Relaxed structures from a DFT study of the aqueous equilibrium [Pb(NH3)4(H2O)]²⁺ + NH3 ⇌ [Pb(NH3)5]²⁺ + H2O

They can include metastable forms and fragments. Learned potentials proposed many of the starting structures.

A dissolved species (15 H, 5 N and 1 Pb atoms, charge +2, singlet), relaxed in B3LYP-D4 in a continuum of water:
21
pbc="F F F"
Pb 0.923 -0.563 0.202
N -0.965 -2.438 0.595
H -0.545 -3.358 0.749
H -1.546 -2.235 1.413
H -1.596 -2.527 -0.205
N -1.273 0.586 -0.078
H -1.176 1.599 -0.185
H -1.782 0.244 -0.897
H -1.872 0.426 0.735
N 0.407 -0.827 -2.388
H 1.241 -1.133 -2.896
H 0.095 0.045 -2.822
H -0.32 -1.525 -2.56
N 0.446 0.678 2.528
H 1.265 0.644 3.14
H -0.326 0.244 3.04
H 0.206 1.664 2.404
N 1.623 1.859 -0.607
H 1.42 2.574 0.096
H 1.145 2.14 -1.467
H 2.628 1.904 -0.796

A dissolved species (15 H, 5 N and 1 Pb atoms, charge +2, singlet), relaxed in B3LYP-D4 in a continuum of water:
21
pbc="F F F"
Pb 0.782 -0.538 0.545
N 1.906 1.867 0.144
H 1.893 2.145 -0.841
H 1.43 2.605 0.668
H 2.883 1.872 0.444
N 1.226 -1.006 -2.035
H 1.584 -0.18 -2.52
H 1.922 -1.747 -2.155
H 0.383 -1.304 -2.532
N -1.189 -2.269 0.146
H -1.468 -2.325 -0.836
H -2.026 -2.03 0.683
H -0.909 -3.21 0.432
N -0.793 0.423 2.484
H -1.782 0.213 2.326
H -0.545 0.029 3.394
H -0.714 1.44 2.568
N -0.95 0.843 -0.602
H -0.711 1.03 -1.579
H -1.869 0.394 -0.597
H -1.055 1.749 -0.14

A dissolved species with 12 outer waters (39 H, 5 N, 12 O and 1 Pb atoms, charge +2, singlet), relaxed in B3LYP-D4 in a continuum of water:
57
pbc="F F F"
Pb 2.91 -0.73 -0.377
N 1.931 -3.079 0.381
H 2.571 -3.857 0.213
H 1.706 -3.071 1.378
H 1.063 -3.266 -0.13
N 0.528 -0.289 0.096
H 0.45 0.619 0.556
H -0.043 -0.263 -0.749
H 0.114 -0.983 0.717
N 1.703 -1.366 -2.658
H 2.355 -1.749 -3.344
H 1.258 -0.547 -3.079
H 0.972 -2.064 -2.502
N 2.756 0.118 2.142
H 3.655 0.182 2.624
H 2.157 -0.526 2.667
H 2.315 1.04 2.175
N 2.445 1.791 -1.076
H 2.111 2.317 -0.265
H 1.703 1.82 -1.782
H 3.26 2.279 -1.452
O 0.503 2.472 1.53
H -0.067 2.75 0.778
H 0.864 3.295 1.929
O -0.678 0.689 3.286
H -0.229 1.325 2.678
H -0.127 -0.125 3.289
O 1.539 4.781 2.684
H 2.503 4.85 2.595
H 1.383 4.81 3.642
O -0.842 -3.009 -1.138
H -1.349 -3.729 -1.543
H -1.181 -2.182 -1.565
O -0.09 1.519 -2.857
H -0.665 0.719 -2.758
H -0.31 1.891 -3.725
O -1.396 -2.764 1.593
H -1.979 -1.974 1.666
H -1.216 -2.869 0.63
O 0.6 -1.83 3.216
H -0.089 -2.252 2.642
H 0.541 -2.287 4.068
O -2.772 -0.366 1.961
H -3.558 -0.355 2.528
H -2.051 0.081 2.486
O -3.053 0.87 -0.488
H -2.973 0.457 0.405
H -2.435 1.634 -0.477
O -1.687 -0.647 -2.274
H -2.252 -0.863 -3.052
H -2.268 -0.154 -1.635
O -1.103 2.884 -0.693
H -0.7 2.496 -1.51
H -1.4 3.772 -0.943
O -3.242 -1.28 -4.475
H -2.997 -0.779 -5.269
H -3.142 -2.21 -4.736

A dissolved species with 12 outer waters (41 H, 5 N, 13 O and 1 Pb atoms, charge +2, singlet), relaxed in B3LYP-D4 in a continuum of water:
60
pbc="F F F"
Pb -0.236 0.27 2.329
N -0.504 0.081 -0.073
H 0.391 -0.168 -0.495
H -1.18 -0.639 -0.347
H -0.817 0.958 -0.502
N -0.366 2.902 1.832
H -1.308 3.287 1.75
H 0.103 3.408 2.586
H 0.127 3.132 0.967
N 2.177 1.194 1.37
H 2.01 1.763 0.535
H 2.64 1.789 2.059
H 2.837 0.461 1.108
N -2.821 0.897 2.033
H -3.442 0.151 2.352
H -3.072 1.741 2.552
H -3.045 1.075 1.051
N -1.68 -2.113 2.07
H -1.144 -2.861 1.626
H -2.529 -1.989 1.515
H -1.972 -2.453 2.988
O 1.536 -1.934 1.554
H 2.121 -1.687 0.803
H 1.085 -2.753 1.26
O 1.966 0.365 -2.433
H 1.659 1.214 -2.031
H 1.16 -0.137 -2.681
O 1.235 2.721 -1.214
H 0.26 2.815 -1.299
H 1.625 3.512 -1.647
O 2.601 -1.568 4.055
H 3.389 -1.022 3.919
H 2.246 -1.722 3.146
O 2.38 4.95 -2.444
H 2.927 5.475 -1.838
H 2.984 4.701 -3.161
O -0.135 -1.433 -3.07
H -0.991 -1.544 -2.584
H -0.343 -1.581 -4.005
O 1.528 -3.308 -1.845
H 0.926 -2.7 -2.335
H 2.192 -2.703 -1.444
O -3.246 4.126 0.216
H -2.821 4.849 0.704
H -3.67 3.587 0.903
O 0.25 -4.146 0.361
H 0.624 -5 0.629
H 0.723 -3.901 -0.484
O -1.519 2.643 -1.34
H -1.912 2.637 -2.226
H -2.126 3.189 -0.785
O 3.081 -1.314 -0.657
H 4.047 -1.253 -0.684
H 2.736 -0.622 -1.287
O -2.372 -1.801 -1.539
H -2.426 -2.738 -1.22
H -3.238 -1.604 -1.926
O -2.315 -4.362 -0.61
H -1.414 -4.349 -0.202
H -2.925 -4.488 0.133
